Relaxed point defects in BP (R3m)

Each is one defect in a periodic cell, named by the atoms that it adds and removes. Nearby atoms may have rearranged, and its site needn't be the most stable one. Unless it was free, the lattice is the bulk crystal's, which may come from another functional.

One interstitial H atom (B45HP45, charge +1), loosely relaxed in r2SCAN:
91
Lattice="-4.8007 -8.3151 0 4.8007 -8.3151 0 1.6002 -4.6195 13.149" pbc="T T T"
B 1.587 -13.866 0
B -1.616 -8.321 -0.001
B 1.587 -8.288 0.014
B -0.011 -5.549 -0.001
B 3.186 -5.547 -0.001
B -1.581 -2.796 0.021
B 1.59 -2.783 -0.001
B -0.047 -11.113 0.07
P -0.011 -16.636 1.96
P -1.614 -13.868 1.964
P 1.586 -13.868 1.963
P -3.213 -11.095 1.964
P -0.034 -11.107 2.016
P 3.194 -11.1 1.993
P -1.616 -8.323 1.962
P 1.586 -8.318 1.989
P -0.014 -5.553 1.962
B -0.016 -14.794 2.615
B -1.631 -12.033 2.638
B 1.583 -12.028 2.628
B -3.216 -9.252 2.614
B -0.022 -9.251 2.627
B 3.191 -9.249 2.616
B -1.615 -6.48 2.615
B 1.585 -6.474 2.62
B -0.006 -3.713 2.622
P -0.016 -14.794 4.602
P -1.62 -12.027 4.618
P 1.585 -12.024 4.61
P -3.215 -9.253 4.601
P -0.015 -9.251 4.609
P 3.188 -9.252 4.599
P -1.614 -6.479 4.603
P 1.588 -6.479 4.607
P -0.012 -3.708 4.608
B -0.018 -16.641 5.249
B -1.615 -13.869 5.267
B 1.585 -13.867 5.256
B -3.216 -11.094 5.267
B -0.017 -11.096 5.266
B 3.187 -11.094 5.257
B -1.615 -8.325 5.255
B 1.589 -8.325 5.255
B -0.013 -5.552 5.258
P -0.026 -16.646 7.202
P -1.615 -13.869 7.225
P 1.581 -13.865 7.209
P -3.216 -11.093 7.225
P -0.015 -11.095 7.225
P 3.186 -11.09 7.213
P -1.614 -8.328 7.209
P 1.592 -8.328 7.211
P -0.009 -5.55 7.215
B 1.573 -15.719 7.822
B 3.187 -12.933 7.85
B -0.005 -7.401 7.847
B -0.014 -12.94 7.875
B -1.615 -10.167 7.876
B 1.587 -10.168 7.876
B 4.787 -10.168 7.875
B 3.187 -7.397 7.873
B 1.588 -4.623 7.875
P 1.548 -15.73 9.763
P -0.014 -12.937 9.836
P 3.187 -12.901 9.811
P -1.612 -10.167 9.838
P 1.59 -10.165 9.839
P 4.788 -10.163 9.839
P 0.023 -7.413 9.807
P 3.191 -7.397 9.837
P 1.591 -4.622 9.836
B 3.2 -14.778 10.209
B 1.594 -17.548 10.492
B -0.007 -14.779 10.493
B -1.612 -12.01 10.497
B 1.582 -12.011 10.496
B 4.796 -12.009 10.495
B -0.015 -9.242 10.497
B 3.189 -9.238 10.497
B 1.594 -6.462 10.496
H 2.765 -15.077 11.394
P 1.592 -17.555 12.49
P -0.008 -14.782 12.492
P -1.612 -12.012 12.485
P 1.579 -12.012 12.485
P 4.798 -12.01 12.484
P -0.015 -9.248 12.486
P 3.189 -9.243 12.484
P 1.597 -6.465 12.486
P 3.194 -14.785 12.778
B 6.391 -12.94 13.147

One interstitial H atom (B95HP95, charge -1), relaxed in r2SCAN:
191
Lattice="-12.8019 -5.5434 0 -11.2016 8.3151 0 -6.4009 1.8478 -13.149" pbc="T T T"
B -19.201 -3.692 -13.147
B -19.2 1.849 -13.147
B -22.402 1.85 -13.148
B -27.202 4.623 -13.147
B -20.802 4.621 -13.147
B -17.604 4.619 -13.144
B -14.396 4.619 -13.144
B -11.199 4.622 -13.147
B -16 7.397 -13.143
P -20.805 -0.923 -11.188
P -17.604 -0.924 -11.187
P -14.4 -0.925 -11.188
P -22.406 1.846 -11.187
P -19.205 1.845 -11.187
P -16.002 1.838 -11.195
P -12.8 1.844 -11.187
P -9.601 1.849 -11.188
P -25.6 1.851 -11.194
P -6.403 1.85 -11.187
P -27.204 4.621 -11.187
P -24.007 4.62 -11.188
P -20.807 4.618 -11.187
P -17.608 4.617 -11.184
P -14.4 4.616 -11.184
P -11.203 4.62 -11.187
P -22.402 7.388 -11.188
P -19.209 7.395 -11.195
P -16.002 7.394 -11.184
B -19.205 -1.846 -10.532
B -16.001 -1.846 -10.533
B -24.003 0.925 -10.532
B -20.803 0.922 -10.532
B -17.603 0.922 -10.532
B -14.399 0.92 -10.533
B -11.199 0.92 -10.533
B -8.003 0.925 -10.533
B -25.604 3.696 -10.532
B -22.407 3.695 -10.532
B -19.211 3.691 -10.53
B -16.003 3.692 -10.532
B -12.796 3.69 -10.53
B -9.602 3.696 -10.533
B -24.003 6.466 -10.533
B -20.803 6.466 -10.532
B -17.604 6.466 -10.532
B -14.401 6.466 -10.53
B -16.003 9.245 -10.53
H -15.999 5.55 -9.309
P -16.005 3.748 -8.571
P -17.558 6.44 -8.569
P -14.448 6.439 -8.568
P -19.206 -1.842 -8.546
P -16 -1.844 -8.546
P -12.802 -1.848 -8.546
P -24.015 0.927 -8.544
P -20.806 0.922 -8.545
P -17.598 0.931 -8.544
P -14.406 0.93 -8.545
P -11.2 0.918 -8.546
P -7.999 0.917 -8.545
P -4.803 0.933 -8.544
P -25.608 3.687 -8.545
P -22.409 3.696 -8.545
P -19.214 3.69 -8.544
P -12.796 3.689 -8.544
P -9.602 3.695 -8.545
P -20.792 6.469 -8.544
B -16.002 -3.691 -7.888
B -20.806 -0.923 -7.886
B -17.604 -0.92 -7.889
B -14.4 -0.92 -7.888
B -11.197 -0.929 -7.888
B -22.411 1.846 -7.888
B -19.209 1.842 -7.887
B -12.799 1.842 -7.887
B -9.6 1.846 -7.888
B -16.003 1.865 -7.892
B -6.406 1.855 -7.888
B -24.014 4.619 -7.888
B -20.811 4.618 -7.888
B -17.626 4.608 -7.874
B -14.386 4.607 -7.873
B -11.201 4.619 -7.888
B -19.188 7.383 -7.891
B -16.004 7.413 -7.872
B -12.819 7.382 -7.89
P -16.001 -3.695 -5.927
P -17.601 -0.921 -5.927
P -14.4 -0.922 -5.927
P -11.197 -0.924 -5.926
P -7.996 -0.925 -5.933
P -22.406 1.848 -5.926
P -19.203 1.848 -5.926
P -12.801 1.847 -5.926
P -9.599 1.848 -5.925
P -6.4 1.85 -5.926
P -16.002 1.852 -5.934
P -24.004 4.619 -5.927
P -20.802 4.62 -5.927
P -17.607 4.617 -5.924
P -14.397 4.616 -5.923
P -11.202 4.62 -5.926
P -8.001 4.621 -5.925
P -16.002 7.397 -5.922
P -12.804 7.389 -5.932
B -17.602 -2.769 -5.27
B -14.403 -2.77 -5.269
B -11.203 -2.772 -5.269
B -19.203 0.001 -5.268
B -16.001 0.006 -5.271
B -12.8 -0.001 -5.269
B -9.596 -0.001 -5.269
B -6.402 0.002 -5.267
B -24.01 2.771 -5.269
B -20.806 2.772 -5.269
B -17.603 2.771 -5.267
B -14.403 2.769 -5.267
B -11.202 2.772 -5.268
B -8.002 2.774 -5.267
B -19.203 5.545 -5.267
B -16.004 5.543 -5.273
B -12.804 5.544 -5.266
B -9.604 5.544 -5.267
B -14.401 8.316 -5.267
P -14.401 -2.771 -3.306
P -11.2 -2.772 -3.307
P -19.201 0.001 -3.305
P -16.001 0.002 -3.309
P -12.799 0.001 -3.306
P -9.599 0 -3.308
P -6.4 0 -3.307
P -3.198 0 -3.308
P -24.002 2.771 -3.307
P -20.802 2.772 -3.306
P -17.601 2.771 -3.307
P -14.401 2.77 -3.307
P -11.2 2.772 -3.305
P -8 2.772 -3.304
P -4.799 2.773 -3.307
P -19.203 5.544 -3.307
P -16.001 5.543 -3.311
P -12.8 5.544 -3.306
P -9.6 5.544 -3.304
B -14.403 6.468 -2.651
B -14.401 -4.619 -2.648
B -16.002 -1.845 -2.649
B -12.801 -1.848 -2.648
B -9.601 -1.849 -2.648
B -20.802 0.925 -2.647
B -17.6 0.925 -2.648
B -14.401 0.923 -2.647
B -11.2 0.923 -2.647
B -7.999 0.923 -2.646
B -4.799 0.924 -2.649
B -22.404 3.695 -2.647
B -19.202 3.696 -2.648
B -16.002 3.695 -2.649
B -12.802 3.695 -2.647
B -9.601 3.696 -2.644
B -6.399 3.696 -2.647
B -17.602 6.467 -2.65
B -11.202 6.468 -2.646
P -11.2 -4.616 -0.66
P -16.001 -1.845 -0.661
P -12.8 -1.845 -0.661
P -9.6 -1.846 -0.664
P -6.397 -1.847 -0.662
P -20.801 0.927 -0.66
P -17.601 0.926 -0.664
P -14.401 0.925 -0.66
P -11.2 0.925 -0.661
P -7.998 0.925 -0.66
P -4.798 0.927 -0.661
P -1.598 0.927 -0.662
P -19.201 3.699 -0.661
P -16.001 3.697 -0.662
P -12.801 3.697 -0.661
P -9.6 3.698 -0.655
P -6.399 3.698 -0.66
P -14.4 6.47 -0.666
P -11.2 6.47 -0.66
B -14.4 -2.769 0.001
B -11.199 -2.769 0.001
B -7.998 -2.769 0
B -19.196 0.005 -0.002
B -9.598 -0.003 -0.003
B -6.397 0.001 0.001
B -3.197 0.002 0
B -17.601 2.773 0
B -15.998 5.545 0
B -12.803 5.547 -0.003

One interstitial H atom (B95HP95, atomic moments summing to 0.6 μB), loosely relaxed in r2SCAN:
191
Lattice="-12.8019 -5.5434 0 -11.2016 8.3151 0 -6.4009 1.8478 -13.149" pbc="T T T"
P -20.804 -0.928 -11.189
P -17.605 -0.929 -11.189
P -14.404 -0.928 -11.19
P -25.597 1.849 -11.191
P -22.403 1.846 -11.189
P -19.205 1.842 -11.189
P -16.005 1.835 -11.191
P -12.804 1.843 -11.189
P -9.604 1.846 -11.189
P -6.403 1.845 -11.189
P -27.205 4.618 -11.189
P -24.005 4.618 -11.19
P -20.807 4.616 -11.189
P -17.611 4.613 -11.196
P -14.399 4.614 -11.196
P -11.202 4.616 -11.189
P -22.407 7.389 -11.19
P -19.213 7.392 -11.191
P -16.004 7.392 -11.196
B -19.205 -1.852 -10.532
B -16.003 -1.851 -10.532
B -24.001 0.92 -10.532
B -20.804 0.919 -10.532
B -17.606 0.917 -10.531
B -14.402 0.918 -10.531
B -11.203 0.92 -10.532
B -8.003 0.923 -10.533
B -25.604 3.695 -10.532
B -22.406 3.692 -10.532
B -19.208 3.689 -10.532
B -16.004 3.689 -10.54
B -12.8 3.69 -10.533
B -9.602 3.692 -10.532
B -24.005 6.464 -10.532
B -20.808 6.463 -10.532
B -17.608 6.465 -10.538
B -14.399 6.466 -10.537
B -16.003 9.237 -10.533
H -16.008 5.534 -9.395
P -19.206 -1.851 -8.545
P -12.806 -1.851 -8.546
P -16.004 -1.849 -8.545
P -24.001 0.92 -8.546
P -20.805 0.919 -8.546
P -17.606 0.919 -8.544
P -14.406 0.921 -8.545
P -11.206 0.921 -8.546
P -8.005 0.925 -8.546
P -4.803 0.925 -8.545
P -25.605 3.697 -8.546
P -22.407 3.692 -8.545
P -19.21 3.69 -8.545
P -16.004 3.697 -8.544
P -12.799 3.691 -8.545
P -9.602 3.693 -8.546
P -20.81 6.464 -8.546
P -17.607 6.466 -8.541
P -14.401 6.467 -8.541
B -16.005 -3.696 -7.884
B -20.805 -0.927 -7.884
B -17.606 -0.928 -7.884
B -14.405 -0.926 -7.884
B -11.208 -0.925 -7.884
B -22.403 1.846 -7.883
B -19.207 1.844 -7.884
B -16.007 1.837 -7.881
B -12.806 1.844 -7.884
B -9.607 1.846 -7.884
B -6.405 1.846 -7.885
B -24.005 4.618 -7.883
B -20.809 4.617 -7.884
B -17.617 4.613 -7.875
B -14.394 4.613 -7.875
B -11.202 4.617 -7.884
B -19.22 7.396 -7.881
B -16.005 7.399 -7.875
B -12.791 7.396 -7.881
P -16.001 -3.696 -5.923
P -17.601 -0.925 -5.923
P -14.402 -0.924 -5.923
P -11.202 -0.924 -5.923
P -8 -0.925 -5.921
P -22.401 1.847 -5.923
P -19.202 1.847 -5.923
P -16.002 1.848 -5.922
P -12.801 1.847 -5.924
P -9.601 1.848 -5.923
P -6.4 1.847 -5.924
P -24.003 4.62 -5.923
P -20.802 4.619 -5.923
P -17.604 4.617 -5.919
P -14.398 4.617 -5.92
P -11.2 4.619 -5.923
P -8 4.618 -5.923
P -16.001 7.393 -5.92
P -12.801 7.391 -5.921
B -17.603 -2.772 -5.267
B -14.403 -2.771 -5.267
B -11.202 -2.771 -5.267
B -19.203 0 -5.268
B -16.003 0 -5.266
B -12.803 0.001 -5.267
B -9.603 0 -5.267
B -6.401 0 -5.265
B -24.002 2.773 -5.267
B -20.803 2.772 -5.267
B -17.604 2.771 -5.264
B -14.403 2.771 -5.265
B -11.203 2.772 -5.267
B -8.001 2.771 -5.267
B -19.204 5.544 -5.264
B -16.002 5.543 -5.268
B -12.801 5.544 -5.265
B -9.601 5.543 -5.267
B -14.402 8.316 -5.265
P -14.4 -2.771 -3.305
P -11.2 -2.771 -3.304
P -19.2 0.001 -3.306
P -16 0 -3.304
P -12.8 0 -3.305
P -9.599 0 -3.305
P -6.399 0.001 -3.304
P -3.197 0.001 -3.303
P -24.002 2.772 -3.304
P -20.801 2.772 -3.305
P -17.601 2.771 -3.303
P -14.4 2.771 -3.304
P -11.199 2.772 -3.305
P -7.999 2.772 -3.305
P -4.798 2.772 -3.305
P -19.201 5.544 -3.303
P -16 5.544 -3.306
P -12.799 5.544 -3.304
P -9.599 5.544 -3.304
B -14.4 -4.618 -2.647
B -16.001 -1.847 -2.648
B -12.801 -1.847 -2.648
B -9.601 -1.847 -2.648
B -20.801 0.925 -2.65
B -17.601 0.924 -2.648
B -14.401 0.924 -2.648
B -11.2 0.924 -2.65
B -8 0.924 -2.649
B -4.799 0.925 -2.648
B -22.402 3.696 -2.649
B -19.202 3.696 -2.648
B -16.001 3.696 -2.648
B -12.801 3.697 -2.649
B -9.6 3.696 -2.648
B -6.399 3.697 -2.65
B -17.601 6.468 -2.648
B -14.401 6.468 -2.649
B -11.2 6.468 -2.649
P -11.199 -4.617 -0.662
P -15.999 -1.845 -0.661
P -12.799 -1.845 -0.661
P -9.599 -1.846 -0.661
P -6.398 -1.844 -0.662
P -20.799 0.927 -0.664
P -17.598 0.927 -0.661
P -14.399 0.927 -0.661
P -11.199 0.926 -0.664
P -7.998 0.926 -0.663
P -4.798 0.928 -0.662
P -1.597 0.927 -0.661
P -19.2 3.699 -0.661
P -15.999 3.699 -0.662
P -12.8 3.699 -0.663
P -9.599 3.699 -0.661
P -6.397 3.699 -0.664
P -14.4 6.471 -0.662
P -11.199 6.471 -0.663
B -12.798 -5.541 0
B -14.399 -2.769 0
B -11.199 -2.77 0
B -7.997 -2.77 -0.001
B -19.198 0.003 -0.002
B -15.998 0.002 0
B -12.799 0.002 0
B -9.598 0.001 -0.002
B -6.397 0.003 -0.001
B -3.197 0.003 -0.001
B -20.8 2.774 -0.001
B -17.599 2.774 -0.001
B -14.399 2.774 -0.001
B -11.2 2.773 -0.005
B -7.996 2.773 -0.005
B -4.798 2.774 0
B -15.999 5.546 -0.001
B -12.8 5.546 -0.002
B -9.598 5.548 -0.004
